Relaxed structures from a DFT study of Rh(acac)(CO)2 adsorbed on Rh(111) precovered with 10.2 H per nm²

They can include metastable forms and reference structures, such as a clean host or a free molecule. Learned potentials proposed many of the starting structures, and made any amorphous part.

A slab (C7H23O4Rh101), relaxed in rev-vdW-DF2 with the first 50 atoms held:
135
Lattice="13.4753 0 0 -6.7377 11.67 0 0 0 25" pbc="T T F"
Rh 0 1.556 6
Rh 2.695 1.556 6
Rh 5.39 1.556 6
Rh 8.085 1.556 6
Rh 10.78 1.556 6
Rh -1.347 3.89 6
Rh 1.348 3.89 6
Rh 4.043 3.89 6
Rh 6.738 3.89 6
Rh 9.433 3.89 6
Rh -2.695 6.224 6
Rh 0 6.224 6
Rh 2.695 6.224 6
Rh 5.39 6.224 6
Rh 8.085 6.224 6
Rh -4.043 8.558 6
Rh -1.347 8.558 6
Rh 1.348 8.558 6
Rh 4.043 8.558 6
Rh 6.738 8.558 6
Rh -5.39 10.892 6
Rh -2.695 10.892 6
Rh 0 10.892 6
Rh 2.695 10.892 6
Rh 5.39 10.892 6
Rh 1.348 0.778 8.2
Rh 4.043 0.778 8.2
Rh 6.738 0.778 8.2
Rh 9.433 0.778 8.2
Rh 12.128 0.778 8.2
Rh 0 3.112 8.2
Rh 2.695 3.112 8.2
Rh 5.39 3.112 8.2
Rh 8.085 3.112 8.2
Rh 10.78 3.112 8.2
Rh -1.347 5.446 8.2
Rh 1.348 5.446 8.2
Rh 4.043 5.446 8.2
Rh 6.738 5.446 8.2
Rh 9.433 5.446 8.2
Rh -2.695 7.78 8.2
Rh 0 7.78 8.2
Rh 2.695 7.78 8.2
Rh 5.39 7.78 8.2
Rh 8.085 7.78 8.2
Rh -4.043 10.114 8.2
Rh -1.347 10.114 8.2
Rh 1.348 10.114 8.2
Rh 4.043 10.114 8.2
Rh 6.738 10.114 8.2
Rh 10.784 0 10.345
Rh 2.699 9.33 10.332
Rh 2.695 0.001 10.376
Rh -1.34 2.336 10.361
Rh 1.35 2.328 10.376
Rh 4.041 2.331 10.369
Rh 6.737 2.334 10.357
Rh 9.433 2.334 10.365
Rh -2.691 4.671 10.371
Rh 0.004 4.664 10.371
Rh 2.698 4.665 10.372
Rh 5.39 4.668 10.369
Rh 8.088 4.67 10.372
Rh -4.04 7.002 10.375
Rh -1.345 7.002 10.373
Rh 1.348 6.999 10.36
Rh 4.044 7.021 10.392
Rh 6.736 7.006 10.364
Rh -5.392 9.339 10.366
Rh -2.694 9.337 10.364
Rh 0.005 9.35 10.39
Rh 5.39 9.339 10.373
Rh -1.337 11.663 10.386
Rh 1.345 11.667 10.362
Rh 6.714 11.655 10.407
Rh 2.675 10.906 12.438
Rh 8.096 1.52 12.53
Rh 10.778 1.536 12.529
Rh 1.372 8.571 12.521
Rh 6.722 8.579 12.537
Rh -0.024 1.54 12.572
Rh 5.416 1.533 12.562
Rh 2.697 1.55 12.612
Rh -1.35 3.877 12.602
Rh 1.35 3.89 12.607
Rh 4.043 3.883 12.606
Rh 6.738 3.874 12.596
Rh 9.435 3.877 12.599
Rh -2.694 6.231 12.599
Rh 0.011 6.232 12.598
Rh 2.697 6.247 12.568
Rh 5.393 6.238 12.559
Rh 8.07 6.237 12.603
Rh -4.046 8.581 12.606
Rh -1.338 8.6 12.563
Rh -5.42 10.883 12.576
Rh -2.649 10.882 12.573
Rh 4.051 8.529 12.696
Rh 0.057 10.91 12.729
Rh 5.369 10.913 12.767
H 8.089 3.089 13.534
H 4.032 5.453 13.546
H 0.005 7.784 13.514
H 1.328 0.766 13.559
H 4.075 0.752 13.563
H -0.011 3.109 13.571
H 2.693 3.11 13.588
H 5.404 3.1 13.565
H 10.776 3.087 13.565
H 6.74 5.444 13.566
H -1.347 5.453 13.568
H 1.344 5.469 13.574
H 9.422 5.451 13.564
H -2.699 7.805 13.555
H 8.076 7.799 13.564
H -4.03 10.111 13.564
C 4.288 8.351 14.624
Rh 3.501 10.21 14.726
C 5.35 11.098 14.703
C 0.359 11.224 14.957
H -0.656 11.575 15.177
C 8.11 0.535 15.374
C 0.59 9.859 15.401
O 9.352 0.308 15.46
H 6.686 2.164 15.539
O 4.638 7.659 15.511
O 1.728 9.306 15.456
H -1.515 9.369 15.505
O 5.946 11.476 15.646
H 8.393 2.594 15.93
H -0.394 8.012 15.897
C 7.622 1.816 15.995
C -0.565 9.092 15.982
H 7.428 1.61 17.063
H -0.631 9.35 17.054

A slab (C7H23O4Rh101), relaxed in rev-vdW-DF2 with the first 50 atoms held:
135
Lattice="13.4753 0 0 -6.7377 11.67 0 0 0 25" pbc="T T F"
Rh 0 1.556 6
Rh 2.695 1.556 6
Rh 5.39 1.556 6
Rh 8.085 1.556 6
Rh 10.78 1.556 6
Rh -1.347 3.89 6
Rh 1.348 3.89 6
Rh 4.043 3.89 6
Rh 6.738 3.89 6
Rh 9.433 3.89 6
Rh -2.695 6.224 6
Rh 0 6.224 6
Rh 2.695 6.224 6
Rh 5.39 6.224 6
Rh 8.085 6.224 6
Rh -4.043 8.558 6
Rh -1.347 8.558 6
Rh 1.348 8.558 6
Rh 4.043 8.558 6
Rh 6.738 8.558 6
Rh -5.39 10.892 6
Rh -2.695 10.892 6
Rh 0 10.892 6
Rh 2.695 10.892 6
Rh 5.39 10.892 6
Rh 1.348 0.778 8.2
Rh 4.043 0.778 8.2
Rh 6.738 0.778 8.2
Rh 9.433 0.778 8.2
Rh 12.128 0.778 8.2
Rh 0 3.112 8.2
Rh 2.695 3.112 8.2
Rh 5.39 3.112 8.2
Rh 8.085 3.112 8.2
Rh 10.78 3.112 8.2
Rh -1.347 5.446 8.2
Rh 1.348 5.446 8.2
Rh 4.043 5.446 8.2
Rh 6.738 5.446 8.2
Rh 9.433 5.446 8.2
Rh -2.695 7.78 8.2
Rh 0 7.78 8.2
Rh 2.695 7.78 8.2
Rh 5.39 7.78 8.2
Rh 8.085 7.78 8.2
Rh -4.043 10.114 8.2
Rh -1.347 10.114 8.2
Rh 1.348 10.114 8.2
Rh 4.043 10.114 8.2
Rh 6.738 10.114 8.2
Rh 10.785 0.001 10.344
Rh 2.7 9.33 10.335
Rh 2.693 0.002 10.371
Rh -1.341 2.336 10.359
Rh 1.351 2.328 10.376
Rh 4.042 2.33 10.37
Rh 6.736 2.333 10.359
Rh 9.431 2.332 10.367
Rh -2.692 4.669 10.37
Rh 0.004 4.662 10.369
Rh 2.699 4.664 10.372
Rh 5.39 4.667 10.369
Rh 8.087 4.669 10.372
Rh -4.041 7.003 10.375
Rh -1.349 7.001 10.36
Rh 1.348 6.999 10.354
Rh 4.046 7.021 10.392
Rh 6.737 7.006 10.363
Rh -5.39 9.339 10.363
Rh -2.694 9.339 10.369
Rh 5.391 9.339 10.372
Rh 0.004 9.354 10.392
Rh -1.337 11.664 10.391
Rh 1.345 11.665 10.367
Rh 6.716 11.657 10.406
Rh 2.683 10.899 12.442
Rh 8.096 1.519 12.534
Rh 10.781 1.538 12.53
Rh -1.312 8.546 12.549
Rh 1.356 8.546 12.509
Rh 6.724 8.575 12.535
Rh -0.023 1.544 12.57
Rh 5.42 1.543 12.567
Rh 2.7 1.556 12.61
Rh -1.346 3.878 12.603
Rh 1.346 3.896 12.608
Rh 4.043 3.887 12.607
Rh 6.739 3.874 12.599
Rh 9.438 3.878 12.596
Rh -2.681 6.234 12.595
Rh 5.392 6.238 12.557
Rh 8.071 6.234 12.602
Rh 0.011 6.264 12.568
Rh 2.687 6.255 12.566
Rh -4.056 8.573 12.609
Rh -5.416 10.882 12.571
Rh -2.681 10.896 12.595
Rh 4.051 8.529 12.697
Rh 0.099 10.907 12.796
Rh 5.377 10.914 12.755
H 8.094 3.094 13.533
H 4.027 5.456 13.541
H -1.376 10.09 13.523
H 1.332 0.77 13.552
H 4.075 0.765 13.573
H -0.009 3.112 13.575
H 2.688 3.121 13.587
H 5.406 3.105 13.573
H 10.776 3.095 13.565
H 6.743 5.442 13.567
H 9.428 5.447 13.557
H -1.336 5.467 13.557
H 1.338 5.489 13.565
H -2.687 7.787 13.553
H 8.075 7.792 13.571
H -4.05 10.112 13.572
C 4.317 8.341 14.616
Rh 3.564 10.219 14.721
C 5.429 11.072 14.692
C 0.469 11.297 15.025
H 6.205 0 15.259
C 8.246 0.584 15.415
O 1.798 9.33 15.434
C 0.67 9.912 15.413
O 9.486 0.331 15.478
O 4.666 7.649 15.504
H 6.857 2.24 15.597
H -0.448 8.09 15.602
O 6.055 11.418 15.627
H -1.453 9.576 15.741
H 8.581 2.645 15.927
C 7.8 1.883 16.03
C -0.482 9.124 15.973
H 7.637 1.7 17.107
H -0.356 9.092 17.068

A slab (C7H23O4Rh101), relaxed in rev-vdW-DF2 with the first 50 atoms held:
135
Lattice="13.4753 0 0 -6.7377 11.67 0 0 0 25" pbc="T T F"
Rh 0 1.556 6
Rh 2.695 1.556 6
Rh 5.39 1.556 6
Rh 8.085 1.556 6
Rh 10.78 1.556 6
Rh -1.347 3.89 6
Rh 1.348 3.89 6
Rh 4.043 3.89 6
Rh 6.738 3.89 6
Rh 9.433 3.89 6
Rh -2.695 6.224 6
Rh 0 6.224 6
Rh 2.695 6.224 6
Rh 5.39 6.224 6
Rh 8.085 6.224 6
Rh -4.043 8.558 6
Rh -1.347 8.558 6
Rh 1.348 8.558 6
Rh 4.043 8.558 6
Rh 6.738 8.558 6
Rh -5.39 10.892 6
Rh -2.695 10.892 6
Rh 0 10.892 6
Rh 2.695 10.892 6
Rh 5.39 10.892 6
Rh 1.348 0.778 8.2
Rh 4.043 0.778 8.2
Rh 6.738 0.778 8.2
Rh 9.433 0.778 8.2
Rh 12.128 0.778 8.2
Rh 0 3.112 8.2
Rh 2.695 3.112 8.2
Rh 5.39 3.112 8.2
Rh 8.085 3.112 8.2
Rh 10.78 3.112 8.2
Rh -1.347 5.446 8.2
Rh 1.348 5.446 8.2
Rh 4.043 5.446 8.2
Rh 6.738 5.446 8.2
Rh 9.433 5.446 8.2
Rh -2.695 7.78 8.2
Rh 0 7.78 8.2
Rh 2.695 7.78 8.2
Rh 5.39 7.78 8.2
Rh 8.085 7.78 8.2
Rh -4.043 10.114 8.2
Rh -1.347 10.114 8.2
Rh 1.348 10.114 8.2
Rh 4.043 10.114 8.2
Rh 6.738 10.114 8.2
Rh -4.043 7.003 10.344
Rh -2.697 9.331 10.349
Rh 2.692 0.004 10.358
Rh 5.39 0.001 10.361
Rh 13.472 0.002 10.371
Rh -1.345 2.335 10.372
Rh 1.346 2.334 10.377
Rh 4.041 2.335 10.373
Rh 6.736 2.338 10.364
Rh 9.434 2.339 10.354
Rh -2.694 4.683 10.383
Rh -0.001 4.667 10.365
Rh 2.694 4.667 10.377
Rh 5.388 4.669 10.362
Rh 8.084 4.688 10.377
Rh -1.353 6.992 10.38
Rh 1.347 7 10.374
Rh 4.04 7.003 10.375
Rh 6.74 6.995 10.378
Rh -0.002 9.331 10.367
Rh 2.696 9.331 10.373
Rh 5.39 9.332 10.373
Rh 8.08 9.333 10.358
Rh 1.35 11.667 10.359
Rh 4.043 11.667 10.364
Rh 8.104 1.566 12.542
Rh 6.758 3.89 12.54
Rh 9.396 3.868 12.53
Rh -4.039 8.572 12.481
Rh -1.38 8.585 12.542
Rh -2.7 10.848 12.534
Rh 2.694 1.533 12.601
Rh 5.4 1.546 12.605
Rh 10.732 1.547 12.573
Rh -0.01 1.551 12.61
Rh -1.361 3.905 12.569
Rh 1.331 3.893 12.603
Rh 4.054 3.893 12.601
Rh -0.036 6.217 12.57
Rh 2.687 6.228 12.605
Rh 5.41 6.214 12.564
Rh 6.756 8.55 12.557
Rh 1.324 8.564 12.609
Rh 4.035 8.559 12.612
Rh -5.365 10.864 12.565
Rh -0.021 10.889 12.57
Rh 2.681 10.923 12.576
Rh 5.372 10.899 12.604
Rh -2.698 6.213 12.72
Rh 8.079 6.202 12.72
H 10.733 3.103 13.536
H -0.038 7.789 13.548
H 6.761 10.113 13.532
H 4.051 0.737 13.553
H 1.346 0.75 13.569
H 6.753 0.776 13.556
H 12.091 0.778 13.571
H -0.006 3.118 13.575
H 2.696 3.106 13.559
H 5.4 3.109 13.562
H 1.329 5.442 13.569
H 4.047 5.44 13.567
H 2.681 7.787 13.583
H 5.411 7.769 13.553
H 1.314 10.125 13.566
H 4.03 10.131 13.576
C 7.954 5.928 14.639
C -2.544 5.956 14.633
Rh -4.043 7.363 14.75
H -0.932 10.604 15.405
O 7.433 5.348 15.519
O -2.012 5.407 15.526
O -2.569 8.539 15.526
O 8.018 8.495 15.679
H 6.313 10.52 15.8
C -2.755 9.705 16.042
C -5.247 9.659 16.186
C -3.999 10.284 16.326
C -1.485 10.445 16.348
C 6.982 10.353 16.66
H -3.992 11.284 16.756
H -1.672 11.413 16.825
H -0.845 9.826 16.994
H -6.274 11.313 17.14
H 6.445 9.699 17.362

A slab (C7H23O4Rh101), relaxed in rev-vdW-DF2 with the first 50 atoms held:
135
Lattice="13.4753 0 0 -6.7377 11.67 0 0 0 25" pbc="T T F"
Rh 0 1.556 6
Rh 2.695 1.556 6
Rh 5.39 1.556 6
Rh 8.085 1.556 6
Rh 10.78 1.556 6
Rh -1.347 3.89 6
Rh 1.348 3.89 6
Rh 4.043 3.89 6
Rh 6.738 3.89 6
Rh 9.433 3.89 6
Rh -2.695 6.224 6
Rh 0 6.224 6
Rh 2.695 6.224 6
Rh 5.39 6.224 6
Rh 8.085 6.224 6
Rh -4.043 8.558 6
Rh -1.347 8.558 6
Rh 1.348 8.558 6
Rh 4.043 8.558 6
Rh 6.738 8.558 6
Rh -5.39 10.892 6
Rh -2.695 10.892 6
Rh 0 10.892 6
Rh 2.695 10.892 6
Rh 5.39 10.892 6
Rh 1.348 0.778 8.2
Rh 4.043 0.778 8.2
Rh 6.738 0.778 8.2
Rh 9.433 0.778 8.2
Rh 12.128 0.778 8.2
Rh 0 3.112 8.2
Rh 2.695 3.112 8.2
Rh 5.39 3.112 8.2
Rh 8.085 3.112 8.2
Rh 10.78 3.112 8.2
Rh -1.347 5.446 8.2
Rh 1.348 5.446 8.2
Rh 4.043 5.446 8.2
Rh 6.738 5.446 8.2
Rh 9.433 5.446 8.2
Rh -2.695 7.78 8.2
Rh 0 7.78 8.2
Rh 2.695 7.78 8.2
Rh 5.39 7.78 8.2
Rh 8.085 7.78 8.2
Rh -4.043 10.114 8.2
Rh -1.347 10.114 8.2
Rh 1.348 10.114 8.2
Rh 4.043 10.114 8.2
Rh 6.738 10.114 8.2
Rh 0.001 0 10.369
Rh 5.391 -0.001 10.366
Rh 10.783 0.001 10.36
Rh -1.346 2.335 10.371
Rh 1.346 2.333 10.366
Rh 4.045 2.334 10.366
Rh 6.739 2.334 10.371
Rh 9.436 2.338 10.366
Rh -2.695 4.691 10.402
Rh -0.003 4.669 10.361
Rh 2.696 4.668 10.366
Rh 5.392 4.665 10.372
Rh 8.085 4.664 10.359
Rh -4.038 6.996 10.359
Rh -1.347 7.002 10.374
Rh 1.345 7.003 10.361
Rh 4.042 7.001 10.365
Rh 6.74 6.998 10.362
Rh -5.381 9.33 10.375
Rh -2.689 9.333 10.352
Rh -0.015 9.327 10.393
Rh 2.694 9.335 10.366
Rh 5.387 9.337 10.358
Rh -4.04 11.666 10.367
Rh 1.348 11.667 10.364
Rh -0.012 6.224 12.534
Rh -4.034 8.583 12.517
Rh -2.7 10.866 12.544
Rh 8.11 1.541 12.574
Rh 10.753 1.541 12.572
Rh 0.007 1.561 12.608
Rh 2.692 1.569 12.573
Rh 5.379 1.551 12.602
Rh -1.345 3.91 12.569
Rh 1.36 3.883 12.569
Rh 4.015 3.876 12.57
Rh 6.74 3.897 12.612
Rh 9.431 3.903 12.567
Rh 2.692 6.226 12.602
Rh 8.092 6.211 12.553
Rh 5.389 6.255 12.579
Rh 4.068 8.543 12.572
Rh 1.343 8.553 12.558
Rh 6.717 8.555 12.56
Rh -5.363 10.873 12.572
Rh -0.008 10.891 12.565
Rh 2.696 10.924 12.577
Rh 5.381 10.887 12.601
Rh -2.693 6.21 12.743
Rh -1.317 8.568 12.706
H 4.043 0.783 13.55
H 10.764 3.108 13.535
H 8.043 7.78 13.476
H 1.346 10.142 13.534
H 1.353 0.773 13.562
H 6.739 0.774 13.559
H 12.109 0.779 13.565
H 0.026 3.116 13.568
H 5.364 3.106 13.566
H 8.088 3.11 13.563
H 1.352 5.438 13.556
H 4.032 5.454 13.558
H 6.738 5.457 13.565
H 2.714 7.766 13.562
H 4.044 10.112 13.563
H 6.749 10.093 13.559
C -0.934 8.463 14.616
C -2.506 5.989 14.668
Rh -2.909 8.002 14.78
O -0.136 8.562 15.475
O -2.285 5.248 15.553
O -3.081 9.871 15.594
H 2.832 0.719 15.679
H 6.12 7.419 15.688
O 8.861 7.419 15.743
C -4.13 10.327 16.186
C 7.999 8.225 16.258
C -5.294 9.6 16.467
C 2.709 0.103 16.584
C 6.693 7.577 16.62
H 7.361 10.141 16.935
H 1.826 0.443 17.136
H 6.873 6.589 17.062
H 3.611 0.25 17.197
H 6.095 8.197 17.297
